Relaxed structures: P-3m1 MgCl2(0001) on R-3 In6WO12(0001)

7 cells of MgCl2(0001) on 1 of In6WO12(0001), with [5-4-10] along [11-20]; the film is strained by −0.7% and −0.7% in the plane and +0.7% along its normal. The learned potential PET-MAD placed the film on the substrate, for up to three pairs of terminations. DFT then relaxed up to 6 Å on each side of the interface, with the rest of the substrate held and the rest of the film rigid, and the same atoms of each slab alone.

The interface (56 Cl, 42 In, 28 Mg, 84 O and 7 W atoms), relaxed in r2SCAN+rVV10:
217
Lattice="9.4966 0 0 -4.7483 8.2243 0 0 0 56" pbc="T T F"
O 0.8 1.418 6.586
O -3.926 6.826 6.584
O 3.121 8.218 6.583
O 4.019 0.945 7.024
O 6.669 3.01 7.024
O 3.556 4.273 7.024
W -0.002 0.002 7.406
In 6.158 1.032 7.492
In 2.56 2.374 7.495
In 5.523 4.821 7.492
In -0.98 3.371 7.932
In 2.317 5.691 7.934
In -1.34 7.387 7.934
O 1.05 3.849 8.079
O -1.943 5.39 8.077
O 0.891 7.212 8.078
O 1.649 0.221 8.698
O 8.487 1.318 8.7
O 4.113 6.69 8.697
O 5.621 1.386 9.572
O 3.136 2.664 9.573
O 5.486 4.176 9.571
O -0.857 3.708 10.098
O 1.967 5.63 10.101
O -1.109 7.113 10.1
In 1.323 3.699 10.412
In -2.208 5.228 10.413
In 0.884 7.524 10.412
W 4.748 2.743 10.655
In 2.179 0.272 10.8
In 8.172 1.753 10.802
In 3.894 6.205 10.8
O 0.847 1.809 11.183
O -3.605 6.588 11.183
O 2.759 8.055 11.183
O 4.088 1.276 11.678
O 6.347 2.902 11.678
O 3.809 4.046 11.678
O 0.939 4.178 12.54
O -1.599 5.322 12.54
O 0.66 6.948 12.54
O 1.984 0.163 13.052
O 8.363 1.636 13.052
O 3.898 6.425 13.052
In 0.864 2.054 13.404
In -3.401 6.449 13.404
In 2.537 7.945 13.404
W 0 5.483 13.601
In 3.885 0.687 13.797
In 6.959 3.021 13.797
In 3.401 4.517 13.797
O 5.882 1.105 14.149
O 2.764 2.578 14.149
O 5.599 4.541 14.149
O -0.66 4.018 14.661
O 1.599 5.644 14.661
O -0.939 6.787 14.661
O 0.66 1.465 15.523
O -3.809 6.92 15.523
O 3.149 8.063 15.523
O 3.898 0.942 16.035
O 6.732 2.905 16.035
O 3.615 4.378 16.035
In 6.096 0.966 16.387
In 2.537 2.462 16.387
In 5.612 4.796 16.387
W 0 0 16.583
In -0.864 3.428 16.78
In 2.211 5.762 16.78
In -1.347 7.258 16.78
O 1.133 3.846 17.132
O -1.984 5.319 17.132
O 0.851 7.283 17.132
O 1.599 0.161 17.643
O 8.558 1.304 17.643
O 4.088 6.759 17.643
O 5.687 1.437 18.506
O 3.149 2.58 18.506
O 5.408 4.207 18.506
O -0.851 3.683 19.017
O 1.984 5.646 19.017
O -1.133 7.119 19.017
In 1.347 3.708 19.37
In -2.211 5.204 19.37
In 0.864 7.537 19.37
W 4.748 2.741 19.566
In 2.211 0.279 19.763
In 8.149 1.775 19.763
In 3.885 6.17 19.763
O 0.851 1.8 20.115
O -3.615 6.588 20.115
O 2.764 8.061 20.115
O 4.088 1.276 20.626
O 6.347 2.902 20.626
O 3.809 4.046 20.626
O 0.885 4.147 21.486
O -1.598 5.384 21.485
O 0.715 6.913 21.485
O 1.994 0.172 21.983
O 8.348 1.64 21.982
O 3.901 6.408 21.983
In 0.854 2.021 22.356
In -3.425 6.471 22.356
In 2.57 7.952 22.354
W 0 5.481 22.521
In 3.865 0.711 22.76
In 6.945 2.989 22.76
In 3.43 4.518 22.761
O 5.859 1.106 23.077
O 2.779 2.592 23.079
O 5.604 4.517 23.078
O -0.769 4.062 23.604
O 1.613 5.525 23.606
O -0.844 6.856 23.603
O 0.641 1.525 24.441
O -3.748 6.901 24.44
O 3.11 8.023 24.436
O 3.875 1.011 25.107
O 6.678 2.844 25.107
O 3.689 4.354 25.11
In 6.106 0.845 25.249
In 2.429 2.504 25.252
In 5.705 4.861 25.25
In -0.803 3.417 25.685
In 2.181 5.81 25.691
In -1.388 7.203 25.684
W 4.744 8.221 25.689
O 1.174 3.923 26.149
O -1.935 5.235 26.145
O 0.755 7.273 26.143
O 1.627 0.049 26.524
O 8.633 1.381 26.528
O 3.974 6.782 26.523
Cl 6.111 1.153 29.009
Cl 2.713 2.316 29.009
Cl -0.691 3.495 29.036
Cl 5.418 4.677 29.008
Cl 2.044 5.841 29.034
Cl -1.356 7.036 29.035
Cl 4.747 8.197 29.176
Mg 4.747 2.715 30.394
Mg 1.356 3.887 30.398
Mg -2.039 5.066 30.399
Mg 0.679 7.417 30.398
Mg 2.034 0.368 30.452
Mg 8.136 1.538 30.451
Mg 4.072 6.238 30.453
Cl 4.077 0.764 31.789
Cl 0.69 1.965 31.822
Cl 6.771 3.11 31.789
Cl 3.393 4.27 31.788
Cl -0.001 5.456 31.778
Cl -3.37 6.603 31.823
Cl 2.676 7.8 31.822
Cl 2.036 0.355 34.919
Cl 8.141 1.53 34.919
Cl 4.75 2.705 34.919
Cl 1.358 3.88 34.919
Cl -2.034 5.054 34.919
Cl 4.071 6.229 34.919
Cl 0.68 7.404 34.919
Mg 4.071 0.747 36.293
Mg 0.68 1.921 36.293
Mg 6.785 3.096 36.293
Mg 3.393 4.271 36.293
Mg 0.001 5.446 36.293
Mg -3.39 6.621 36.293
Mg 2.715 7.796 36.293
Cl 6.106 1.138 37.668
Cl 2.715 2.313 37.668
Cl -0.677 3.488 37.668
Cl 5.428 4.663 37.668
Cl 2.036 5.838 37.668
Cl -1.355 7.013 37.668
Cl 4.75 8.188 37.668
Cl 2.036 0.355 40.801
Cl 8.141 1.53 40.801
Cl 4.75 2.705 40.801
Cl 1.358 3.88 40.801
Cl -2.034 5.054 40.801
Cl 4.071 6.229 40.801
Cl 0.68 7.404 40.801
Mg 4.071 0.747 42.176
Mg 0.68 1.921 42.176
Mg 6.785 3.096 42.176
Mg 3.393 4.271 42.176
Mg 0.001 5.446 42.176
Mg -3.39 6.621 42.176
Mg 2.715 7.796 42.176
Cl 6.106 1.138 43.551
Cl 2.715 2.313 43.551
Cl -0.677 3.488 43.551
Cl 5.428 4.663 43.551
Cl 2.036 5.838 43.551
Cl -1.355 7.013 43.551
Cl 4.75 8.188 43.551
Cl 2.035 0.357 46.624
Cl 8.14 1.532 46.624
Cl 4.748 2.707 46.624
Cl 1.356 3.882 46.624
Cl -2.035 5.057 46.624
Cl 4.07 6.231 46.624
Cl 0.678 7.406 46.624
Mg 4.07 0.747 47.997
Mg 0.678 1.921 47.997
Mg 6.783 3.096 47.997
Mg 3.392 4.271 47.997
Mg 0 5.446 47.997
Mg -3.392 6.621 47.997
Mg 2.713 7.796 47.997
Cl 6.104 1.139 49.38
Cl 2.713 2.314 49.38
Cl -0.679 3.489 49.38
Cl 5.426 4.664 49.38
Cl 2.034 5.839 49.38
Cl -1.357 7.014 49.38
Cl 4.748 8.189 49.38

The strained slab of P-3m1 MgCl2(0001) alone (56 Cl and 28 Mg atoms), relaxed in r2SCAN+rVV10:
84
Lattice="9.4966 0 0 -4.7483 8.2243 0 0 0 33.6" pbc="T T F"
Cl 6.106 1.124 6.62
Cl 2.716 2.298 6.62
Cl -0.677 3.473 6.619
Cl 5.428 4.647 6.619
Cl 2.036 5.823 6.62
Cl -1.355 6.999 6.619
Cl 4.75 8.173 6.619
Mg 2.035 0.342 8.005
Mg 8.14 1.517 8.005
Mg 4.749 2.692 8.005
Mg 1.357 3.866 8.004
Mg -2.034 5.042 8.004
Mg 4.07 6.216 8.006
Mg 0.679 7.391 8.005
Cl 4.072 0.731 9.38
Cl 0.678 1.906 9.38
Cl 6.784 3.082 9.38
Cl 3.392 4.255 9.38
Cl 0.002 5.431 9.379
Cl -3.39 6.606 9.38
Cl 2.713 7.782 9.38
Cl 2.04 0.342 12.519
Cl 8.145 1.516 12.519
Cl 4.753 2.691 12.519
Cl 1.362 3.866 12.519
Cl -2.03 5.041 12.519
Cl 4.075 6.216 12.519
Cl 0.683 7.391 12.519
Mg 4.075 0.733 13.894
Mg 0.683 1.908 13.894
Mg 6.788 3.083 13.894
Mg 3.397 4.258 13.894
Mg 0.005 5.433 13.894
Mg -3.387 6.608 13.894
Mg 2.718 7.783 13.894
Cl 6.11 1.125 15.269
Cl 2.718 2.3 15.269
Cl -0.673 3.475 15.269
Cl 5.432 4.65 15.269
Cl 2.04 5.824 15.269
Cl -1.352 6.999 15.269
Cl 4.753 8.174 15.269
Cl 2.04 0.342 18.402
Cl 8.145 1.516 18.402
Cl 4.753 2.691 18.402
Cl 1.362 3.866 18.402
Cl -2.03 5.041 18.402
Cl 4.075 6.216 18.402
Cl 0.683 7.391 18.402
Mg 4.075 0.733 19.777
Mg 0.683 1.908 19.777
Mg 6.788 3.083 19.777
Mg 3.397 4.258 19.777
Mg 0.005 5.433 19.777
Mg -3.387 6.608 19.777
Mg 2.718 7.783 19.777
Cl 6.11 1.125 21.151
Cl 2.718 2.3 21.151
Cl -0.673 3.475 21.151
Cl 5.432 4.65 21.151
Cl 2.04 5.824 21.151
Cl -1.352 6.999 21.151
Cl 4.753 8.174 21.151
Cl 2.038 0.344 24.224
Cl 8.143 1.519 24.224
Cl 4.752 2.693 24.224
Cl 1.36 3.868 24.224
Cl -2.032 5.043 24.224
Cl 4.073 6.218 24.224
Cl 0.682 7.393 24.224
Mg 4.074 0.733 25.598
Mg 0.682 1.908 25.598
Mg 6.787 3.083 25.598
Mg 3.395 4.258 25.598
Mg 0.004 5.433 25.598
Mg -3.388 6.608 25.598
Mg 2.717 7.783 25.598
Cl 6.108 1.126 26.981
Cl 2.716 2.301 26.981
Cl -0.675 3.476 26.981
Cl 5.43 4.651 26.981
Cl 2.038 5.826 26.981
Cl -1.354 7.001 26.981
Cl 4.751 8.176 26.981
